Relaxed structures: amorphous In42Si30Mg14Zn14 oxide

A learned potential made each cell by melting and quenching, and DFT then relaxed it at 0 K.

A cell of the glass, with its volume free (In16Mg5O59Si12Zn6), relaxed in r2SCAN+rVV10:
98
Lattice="10.6988 0 0 0 10.6988 0 0 0 10.6988" pbc="T T T"
O 1.563 9.507 0.084
O 4.248 9.696 0.163
O 7.149 0.053 0.459
Mg 3.003 8.174 0.506
O 8.58 3.348 0.609
O 4.76 1.852 0.784
In 6.7 2.503 0.826
O 7.075 6.13 0.755
O 0.186 4.627 1.098
O 1.631 7.037 1.52
Zn 2.95 5.651 1.551
O 4.321 7.075 1.632
In 5.274 0.053 1.733
O 9.584 0.122 1.703
Si 9.584 3.951 1.745
In 8.235 9.19 1.751
In 0.711 10.057 1.833
In 1.509 2.767 1.889
Si 7.053 5.329 2.116
O 6.156 4.033 2.202
O 3.106 3.961 2.264
O 9.723 7.642 2.347
O 6.056 8.92 2.41
O 2.139 0.709 2.476
O 8.619 5.001 2.593
O 6.988 1.375 2.674
O 10.226 2.782 2.696
Si 0.594 7.291 2.731
Si 5.261 7.571 2.84
O 6.556 6.493 3.196
O 1.189 8.72 3.357
In 9.017 1.123 3.51
O 4.446 0.9 3.597
O 0.438 6.122 3.839
O 8.161 9.853 3.839
Si 2.848 0.929 3.957
Mg 9.174 6.443 3.97
Zn 3.484 3.993 4.118
In 6.056 2.316 4.257
O 4.529 7.47 4.28
O 2.247 2.379 4.39
O 10.654 0.552 4.694
O 8.146 2.663 4.84
O 5.235 4.046 4.952
O 8.065 5.392 5.248
O 9.51 8.028 5.215
Si 8.285 9.051 5.23
O 2.601 10.602 5.236
In 6.069 5.975 5.327
In 0.663 9.341 5.335
Mg 0.521 2.272 5.639
O 2.602 4.872 5.575
O 6.862 8.38 5.64
Mg 0.867 5.817 5.72
Si 8.595 3.928 5.798
O 10.22 4.061 5.857
O 1.61 7.65 6.105
O 5.531 1.31 6.202
In 3.591 7.779 6.161
O 8.385 10.283 6.412
In 6.117 10.047 6.656
O 4.987 6.517 6.914
Si 2.769 4.202 7.03
In 3.263 0.673 7.139
O 2.026 2.726 7.105
O 7.674 3.704 7.178
O 10.172 1.457 7.264
O 4.232 9.432 7.309
O 10.623 9.455 7.4
Si 9.578 10.68 7.519
In 5.836 2.665 7.827
O 4.18 4.113 7.805
O 1.909 5.343 7.858
O 1.796 0.254 8.565
Mg 5.156 5.779 8.713
O 6.49 10.084 8.677
O 4.25 1.567 8.759
In 0.777 2.128 8.837
O 10.378 3.798 9.106
Zn 0.829 9.042 9.059
O 9.035 10.637 9.064
In 8.325 3.838 9.177
Si 2.295 6.187 9.211
O 7.305 1.842 9.298
O 6.31 7.237 9.271
O 3.52 7.252 9.25
Zn 5.093 8.789 9.297
O 8.666 5.917 9.447
O 0.934 7.006 9.517
Si 7.512 0.225 9.596
O 5.96 4.041 9.626
In 3.892 3.189 10.148
Zn 10.509 5.538 10.09
Zn 2.961 0.321 10.197
Si 7.63 6.97 10.158
O 2.821 5.036 10.283
O 2.003 2.139 10.62
O 8.363 8.31 10.612

A cell of the glass, with its volume free (In18Mg6O62Si12Zn5), relaxed in r2SCAN+rVV10:
103
Lattice="10.9455 0 0 0 10.9455 0 0 0 10.9455" pbc="T T T"
O 8.735 0.129 0.185
O 9.132 2.747 0.349
Si 7.549 6.699 0.302
Si 10.512 7.464 0.427
Mg 4.605 7.064 0.546
O 10.823 9.065 0.55
In 6.58 9.704 0.606
O 4.554 8.982 0.806
O 9.023 7.022 0.874
O 2.217 4.33 1.046
O 5.767 0.669 1.148
In 3.813 1.25 1.111
In 7.001 3.363 1.073
Si 3.853 4.589 1.149
Si 9.149 1.343 1.226
O 0.607 6.584 1.328
O 2.37 10.521 1.322
O 4.745 3.261 1.374
O 6.465 7.079 1.44
O 10.618 1.01 1.873
O 4.06 5.911 2.078
O 8.002 1.774 2.341
In 0.643 10.03 2.412
O 7.402 9.676 2.5
Zn 3.801 9.18 2.581
O 7.192 4.676 2.721
Zn 0.988 5.275 2.675
O 2.948 1.874 2.901
Zn 0.942 2.089 2.972
In 6.408 0.541 3.195
In 6.621 6.578 3.443
O 10.443 8.723 3.523
O 2.2 9.182 3.68
O 4.553 10.597 3.693
O 0.559 3.744 3.825
O 5.529 2.373 3.942
Mg 3.7 6.207 4.004
O 4.973 7.719 4.023
Si 3.899 2.621 4.062
O 3.561 4.184 4.101
O 1.738 6.285 4.163
In 8.615 9.383 4.154
O 0.855 0.562 4.263
In 7.134 3.686 4.512
Mg 2.811 0.042 4.611
O 8.005 7.45 4.808
In 0.969 8.044 4.956
O 9.021 5.068 5.112
O 6.991 10.557 5.091
Mg 2.01 4.645 5.189
O 6.017 5.281 5.318
In 5.258 9.359 5.278
O 3.332 1.887 5.389
O 8.324 2.443 5.491
In 10.195 3.368 5.465
O 9.517 10.718 5.48
Si 0.061 0.339 5.689
Si 8.916 6.5 5.86
O 3.563 5.809 6.175
O 10.341 7.253 6.174
O 3.421 9.855 6.164
Mg 8.083 0.757 6.382
O 0.878 10.038 6.362
O 10.92 1.709 6.53
O 0.788 4.327 6.604
Si 5.012 5.189 6.591
Mg 3.936 1.951 7.195
O 1.899 8.052 7.162
O 5.023 3.715 7.324
O 8.151 6.362 7.282
O 6.023 9.002 7.272
Si 2.239 9.792 7.407
O 2.43 0.534 7.73
O 5.35 0.672 7.658
O 5.359 6.162 7.947
Zn 0.016 7.864 8.033
Si 1.21 4.126 8.132
In 3.382 7.013 8.134
In 7.645 8.079 8.212
Si 5.264 10.108 8.242
O 8.465 1.215 8.294
O 2.198 2.838 8.428
O 9.418 9.078 8.4
O 2.131 5.37 8.606
O 3.812 9.398 8.592
O 1.296 9.649 8.972
Si 1.907 1.328 9.051
O 10.891 4.102 9.134
Zn 6.771 1.154 9.223
In 9.625 2.536 9.285
In 5.788 4.519 9.273
O 0.363 1.206 9.579
O 6.23 10.242 9.551
O 10.881 6.987 9.846
In 10.255 10.296 9.8
O 3.058 1.019 10.141
O 6.474 2.788 10.054
O 2.979 7.378 10.236
O 7.116 7.856 10.178
In 2.768 9.477 10.525
O 4.363 5.199 10.629
O 7.34 5.213 10.649
In 1.61 5.775 10.561

A cell of the glass, with its volume free (In16Mg6O60Si12Zn6), relaxed in r2SCAN+rVV10:
100
Lattice="10.9278 0 0 0 10.9278 0 0 0 10.9278" pbc="T T T"
O 0.619 1.548 0.102
In 10.562 8.03 0.059
O 1.663 7.486 0.172
O 4.021 6.592 0.424
Mg 7.594 10.293 0.492
In 1.918 10.65 0.514
O 6.418 1.114 0.589
O 6.063 9.139 0.823
Si 10.863 2.761 0.967
In 5.593 5.102 1.017
O 9.172 6.957 1.125
Mg 4.784 10.793 1.124
O 7.483 4.235 1.238
O 0.184 9.691 1.286
O 3.142 1.082 1.649
O 3.192 9.443 1.824
In 7.495 2.344 1.879
O 9.624 2.265 1.875
O 1.011 3.557 1.877
Mg 2.716 7.513 2.061
O 8.599 10.531 2.172
In 2.923 3.013 2.321
O 4.541 4.183 2.468
O 6.406 6.488 2.47
Si 10.135 10.08 2.57
In 5.525 8.437 2.713
O 1.248 6.573 2.947
In 8.388 7.168 2.989
O 5.349 10.596 3.096
Zn 0.306 5.04 3.32
O 0.015 0.265 3.415
O 9.944 8.645 3.352
O 4.072 7.226 3.563
In 3.116 10.887 3.583
O 7.803 1.863 3.86
O 9.294 5.537 3.924
Zn 0.73 8.096 3.903
In 9.941 1.998 3.97
Zn 5.181 5.484 4.005
O 7.228 8.644 3.99
In 7.296 10.789 4.032
O 3.008 2.067 4.195
O 0.371 3.487 4.391
O 2.035 9.277 4.456
O 6.968 4.908 5.112
O 4.27 4.273 5.304
In 3.703 8.402 5.295
Si 8.522 5.324 5.373
Si 3.54 2.85 5.544
O 9.006 10.087 5.593
O 3.959 10.527 5.577
O 4.874 1.966 6.044
O 6.552 10.712 6.04
O 10.001 1.61 6.073
O 8.646 6.787 6.135
In 7.377 8.566 6.125
O 5.474 7.815 6.177
O 9.314 4.266 6.313
Si 5.104 0.389 6.377
In 0.481 3.43 6.412
Zn 6.012 3.789 6.419
O 2.867 6.877 6.416
Si 9.928 0.061 6.522
O 2.422 2.853 6.699
O 0.523 10.429 6.797
O 0.803 5.462 7.46
Si 1.81 6.725 7.575
Mg 4.65 6.871 7.629
O 6.909 2.493 7.707
Mg 8.741 3.083 7.733
O 5.649 5.229 7.839
Mg 9.652 7.044 7.793
O 0.749 8.016 7.788
O 2.848 9.539 7.87
O 4.864 0.247 8.027
O 8.395 8.616 8.001
Si 1.248 9.611 7.979
O 9.394 0.166 8.135
O 10.707 2.869 8.365
Si 4.136 9.91 8.828
O 2.846 6.668 8.864
O 4.953 8.517 8.864
Si 8.485 9.93 8.93
O 8.049 4.492 9.019
Zn 0.03 1.147 9.227
Si 6.439 4.777 9.153
In 6.163 1.645 9.412
In 0.443 4.59 9.403
O 0.887 10.26 9.422
O 7.159 10.683 9.423
O 10.158 6.399 9.579
O 5.625 3.656 10.05
O 6.526 6.102 10.217
O 3.774 10.576 10.248
O 9.147 9.486 10.337
O 2.143 4.829 10.514
Si 2.65 6.35 10.484
Zn 5.61 7.814 10.509
O 10.171 3.841 10.898
In 8.672 5.361 10.879

A cell of the glass, with its volume free (In16Mg5O58Si12Zn5), relaxed in r2SCAN+rVV10:
96
Lattice="10.6959 0 0 0 10.6959 0 0 0 10.6959" pbc="T T T"
O 10.319 1.622 0.106
In 4.811 5.909 0.072
O 1.835 0.086 0.155
O 4.505 0.289 0.4
Zn 8.03 6.753 0.537
O 0.561 4.666 0.618
O 6.213 4.437 0.738
O 4.284 7.843 1.021
In 6.318 1.175 1.196
Mg 0.657 2.825 1.267
O 3.489 5.093 1.408
Mg 8.669 9.79 1.399
O 2.577 2.281 1.609
O 0.561 7.553 1.723
O 8.38 8.018 1.888
In 2.978 0.219 1.963
O 7.739 2.709 1.963
O 8.385 5.341 1.993
In 1.816 6.051 2.042
Si 7.214 4.249 2.051
O 10.172 10.563 2.45
O 7.433 0.131 2.606
In 3.969 3.59 2.678
Si 4.349 8.052 2.652
O 5.086 1.9 2.83
O 4.383 9.676 2.911
O 10.477 2.888 3.012
In 9.669 6.976 3.07
O 6.164 4.455 3.304
In 8.91 1.46 3.363
O 3.075 7.322 3.368
O 5.72 7.607 3.395
O 0.53 5.422 3.587
Mg 6.317 9.698 3.734
O 1.827 10.425 3.665
Si 0.198 10.127 3.842
Si 0.098 3.978 4.159
O 10.525 8.634 4.413
O 3.281 4.841 4.47
In 6.538 6.048 4.633
In 5.801 2.258 4.833
O 8.494 6.611 4.802
O 10.248 0.53 4.883
In 3.36 0.089 5.129
O 7.909 2.226 5.143
O 9.512 4.199 5.097
O 5.419 0.278 5.175
O 3.597 2.34 5.178
O 1.231 3.297 5.151
O 7.394 9.367 5.259
In 3.513 6.952 5.43
Si 2.782 3.698 5.527
O 5.637 4.183 5.807
In 8.926 8.284 5.924
O 3.863 8.95 5.908
Si 8.796 3.198 6.135
Zn 0.524 1.408 6.32
O 5.481 6.829 6.253
O 1.983 0.272 6.631
In 5.801 9.297 6.608
O 2.763 4.298 7.033
O 9.912 2.517 7.073
O 7.847 4.05 7.138
O 2.242 7.209 7.098
Si 6.221 3.889 7.268
O 5.928 2.284 7.468
O 9.985 8.718 7.604
In 1.21 9.374 7.618
O 7.319 8.301 7.777
Zn 6.179 6.774 8.163
O 8.059 0.861 8.35
O 5.564 10.551 8.421
Si 6.473 1.195 8.585
Si 2.275 4.381 8.602
O 5.889 4.791 8.577
Si 2.879 7.293 8.595
O 0.328 0.395 8.674
O 0.698 4.788 8.711
O 4.362 7.934 8.759
In 8.521 9.559 8.919
Zn 9.571 2.109 8.954
O 3.086 5.753 9.225
O 2.723 3.087 9.364
O 1.763 8.183 9.375
O 9.123 3.897 9.744
Zn 7.23 3.89 9.88
O 6.376 2.075 9.965
Si 10.341 4.973 9.992
O 9.694 6.467 10.054
O 6.427 7.059 10.176
In 5.37 9.147 10.239
Si 0.325 0.253 10.293
Mg 3.166 1.585 10.34
O 10.024 9.635 10.523
Mg 0.231 7.895 10.587
O 7.253 9.985 10.638

A cell of the glass, with its volume free (In18Mg6O63Si12Zn6), relaxed in r2SCAN+rVV10:
105
Lattice="10.9056 0 0 0 10.9056 0 0 0 10.9056" pbc="T T T"
O 8.206 2.102 0.058
O 3.71 6.695 0.258
Si 4.915 7.732 0.308
O 0.843 6.306 0.49
O 0.107 0.33 0.612
O 8.731 7.221 0.639
Si 9.535 8.639 0.609
O 8.471 9.935 0.575
O 2.448 0.274 1.14
O 6.299 10.801 1.068
In 7.175 5.828 1.374
Si 8.642 2.543 1.586
O 10.207 2.897 1.561
O 5.237 4.605 1.562
In 4.359 10.834 1.597
O 2.053 3.914 1.659
O 5.751 7.599 1.7
Zn 3.435 5.346 1.787
O 10.548 8.813 1.835
Si 7.651 10.634 1.893
O 7.742 3.721 2.201
O 8.39 1.094 2.378
In 0.942 7.172 2.38
In 0.687 10.694 2.624
In 0.454 3.769 2.995
O 4.874 1.428 3.084
O 2.794 6.553 3.148
O 7.604 9.571 3.056
In 5.842 3.408 3.186
O 10.401 5.775 3.219
O 7.754 6.487 3.239
Mg 6.412 7.96 3.521
O 1.642 9.016 3.476
O 4.414 9.896 3.628
O 1.206 1.602 3.675
Zn 2.907 2.474 4.142
Si 9.125 6.326 4.129
Mg 3.294 8.239 4.237
Si 4.89 0.361 4.433
O 10.323 10.439 4.363
O 4.269 3.878 4.525
O 1.824 4.215 4.603
O 9.562 7.803 4.722
O 10.348 3.411 4.91
O 4.857 7.198 4.892
O 6.782 3.213 4.984
Zn 3.35 5.634 4.956
In 8.205 10.246 4.964
O 6.289 0.334 5.197
O 6.933 8.527 5.349
In 0.467 8.797 5.261
O 3.826 1.152 5.427
In 10.868 1.262 5.498
O 8.693 5.542 5.486
Mg 8.501 3.499 5.674
O 8.793 1.283 5.801
Si 0.724 4.059 5.773
O 2.091 7.47 5.765
In 5.223 2.729 6.178
Si 5.623 7.926 6.175
O 0.409 5.525 6.34
In 8.51 7.456 6.71
O 0.982 2.817 6.801
O 1.096 10.883 6.802
O 4.683 9.025 6.877
O 8.801 9.598 7.018
O 2.885 5.536 7.118
O 6.41 6.941 7.172
O 0.127 8 7.183
Si 1.538 6.818 7.275
In 8.005 0.672 7.613
O 3.65 3.06 7.562
O 8.862 3.439 7.577
In 2.264 1.458 7.825
Zn 10.077 4.95 7.769
O 6.308 2.096 7.912
Si 3.559 4.554 8.252
In 10.786 9.769 8.275
O 4.069 0.495 8.486
O 8.683 6.298 8.47
O 2.474 7.718 8.458
O 0.762 6.051 8.63
In 3.636 9.347 8.627
O 9.754 0.65 8.726
O 5.064 4.902 8.734
Mg 6.602 6.169 8.896
Si 5.457 1.208 9.042
O 6.574 10.886 9.109
In 8.277 3.544 9.469
O 1.724 10.252 9.511
O 2.714 4.536 9.647
O 1.612 1.87 9.897
O 10.156 4.301 9.98
In 10.112 6.449 10.027
Mg 2.202 6.501 9.98
O 10.173 8.666 10.022
O 6.076 7.664 10.054
O 5.129 2.042 10.371
O 7.082 4.908 10.418
Mg 6.618 9.536 10.418
Zn 9.449 0.693 10.535
Zn 5.237 3.957 10.55
Si 1.527 0.443 10.701
In 1.079 3.77 10.75
O 4.399 9.292 10.864

A cell of the glass, with its volume free (In16Mg5O59Si12Zn6), relaxed in r2SCAN+rVV10:
98
Lattice="10.7026 0 0 0 10.7026 0 0 0 10.7026" pbc="T T T"
O 3.508 0.21 0.211
O 7.161 10.58 0.585
O 7.314 2.555 0.651
O 4.947 8.569 0.737
O 1.138 1.6 0.804
Zn 3.152 2.102 0.83
Si 0.1 5.536 1.219
O 8.384 8.241 1.331
Si 7.747 1.141 1.379
O 9.384 1.08 1.474
O 4.953 4.316 1.511
O 1.296 4.522 1.542
In 3.151 9.388 1.676
In 7.042 4.544 1.761
Si 0.24 0.798 1.892
O 9.358 5.038 1.927
O 0.595 9.898 1.866
O 0.392 6.922 2.006
In 6.507 8.727 2.115
O 3.152 7.432 2.295
O 6.318 6.566 2.59
O 3.43 2.181 2.69
In 9.886 8.468 2.653
O 7.075 1.128 2.851
In 4.352 5.827 2.86
O 4.95 10.12 2.999
Zn 5.1 1.533 3.294
In 1.794 3.346 3.296
O 0.604 1.38 3.366
Mg 1.717 6.957 3.427
O 7.98 3.76 3.533
Si 9.282 4.746 3.56
O 2.582 9.808 3.765
O 10.624 4.06 4.038
O 2.591 5.311 4.085
O 7.354 8.508 4.074
O 9.359 10.095 4.095
O 8.932 6.087 4.415
O 0.465 8.084 4.445
Si 4.093 9.774 4.37
O 5.451 4.955 4.502
Mg 6.948 6.498 4.464
In 7.926 1.826 4.586
In 0.718 10.316 4.617
O 4.542 8.278 4.816
O 5.909 2.322 4.901
Si 8.174 9.474 5.076
O 4.236 0.214 5.508
O 1.938 2.909 5.455
Si 5.64 3.776 5.588
O 7.337 10.701 5.72
Zn 0.031 3.235 5.838
O 9.451 1.876 5.907
In 10.272 6.951 5.943
In 2.795 4.861 6.136
O 6.304 6.783 6.263
Si 4.957 7.678 6.304
O 8.831 8.538 6.275
O 7.088 4.053 6.364
In 2.769 1.342 6.595
O 4.366 3.573 6.566
O 0.168 5.048 6.598
O 1.129 10.59 6.572
O 3.621 6.819 6.698
Mg 5.642 0.097 7.012
O 5.463 8.898 7.215
Zn 8.58 1.457 7.532
Mg 7.395 7.784 7.613
O 0.739 7.504 7.732
Si 7.513 4.384 7.905
O 8.211 5.879 8.095
In 0.005 9.417 8.103
O 3.947 0.573 8.222
O 1.83 2.347 8.162
O 8.755 3.395 8.349
O 2.334 5.028 8.255
Zn 2.593 7.081 8.338
O 6.933 0.772 8.38
In 10.281 5.07 8.575
O 6.195 3.884 8.753
O 9.583 0.415 8.865
O 8.934 8.523 8.942
Si 2.15 3.661 9.081
O 3.625 8.865 9.257
O 1.536 10.394 9.285
O 6.493 8.197 9.45
Si 3.166 10.444 9.366
Mg 7.785 10.027 9.537
In 0.388 1.538 9.584
Zn 6.766 2.203 9.568
O 4.257 6.604 9.602
O 0.637 3.677 9.755
Si 4.943 8.055 9.911
O 3.397 3.382 10.079
In 5.029 4.829 10.199
In 8.33 7.064 10.324
O 10.263 6.016 10.427
O 7.052 5.518 10.671
